Relaxed surfaces of GaNHF (P-3m1)

Miller indices refer to the conventional cell with roughly a = 3.2 Å, c = 9.8 Å. A slab's termination, or an adsorbate's site, needn't be the most stable one. Unless it was free, the lattice is the bulk crystal's, which may come from another functional.

A (0001) slab (2 F, 2 Ga, 2 H and 2 N atoms), relaxed in r2SCAN+rVV10 with the first 4 atoms held:
8
Lattice="3.2082 0 0 -1.6041 2.7784 0 0 0 21.9952" pbc="T T F"
N 1.604 0.926 9.344
H 1.604 0.926 10.359
H 0 1.852 11.636
N 0 1.852 12.651
F 0 1.852 6.965
Ga 0 1.852 8.678
Ga 1.604 0.926 13.317
F 1.604 0.926 15.03

A (0001) slab (2 F, 2 Ga, 2 H and 2 N atoms), relaxed in r2SCAN+rVV10:
8
Lattice="3.2082 0 0 -1.6041 2.7784 0 0 0 23.0586" pbc="T T F"
H 0 1.852 7.012
N 0 1.852 8.031
Ga 1.604 0.926 8.696
F 1.604 0.926 10.409
F 0 1.852 12.65
Ga 0 1.852 14.362
N 1.604 0.926 15.027
H 1.604 0.926 16.047

A (0001) slab (4 F, 4 Ga, 4 H and 4 N atoms), relaxed in r2SCAN+rVV10 with the first 10 atoms held:
16
Lattice="3.2082 0 0 -1.6041 2.7784 0 0 0 32.3905" pbc="T T F"
H 1.604 0.926 10.359
H 0 1.852 11.636
N 0 1.852 12.651
Ga 1.604 0.926 13.317
F 1.604 0.926 15.025
F 0 1.852 17.365
Ga 0 1.852 19.074
N 1.604 0.926 19.739
H 1.604 0.926 20.755
H 0 1.852 22.031
F 0 1.852 6.961
Ga 0 1.852 8.674
N 1.604 0.926 9.339
N 0 1.852 23.051
Ga 1.604 0.926 23.717
F 1.604 0.926 25.429
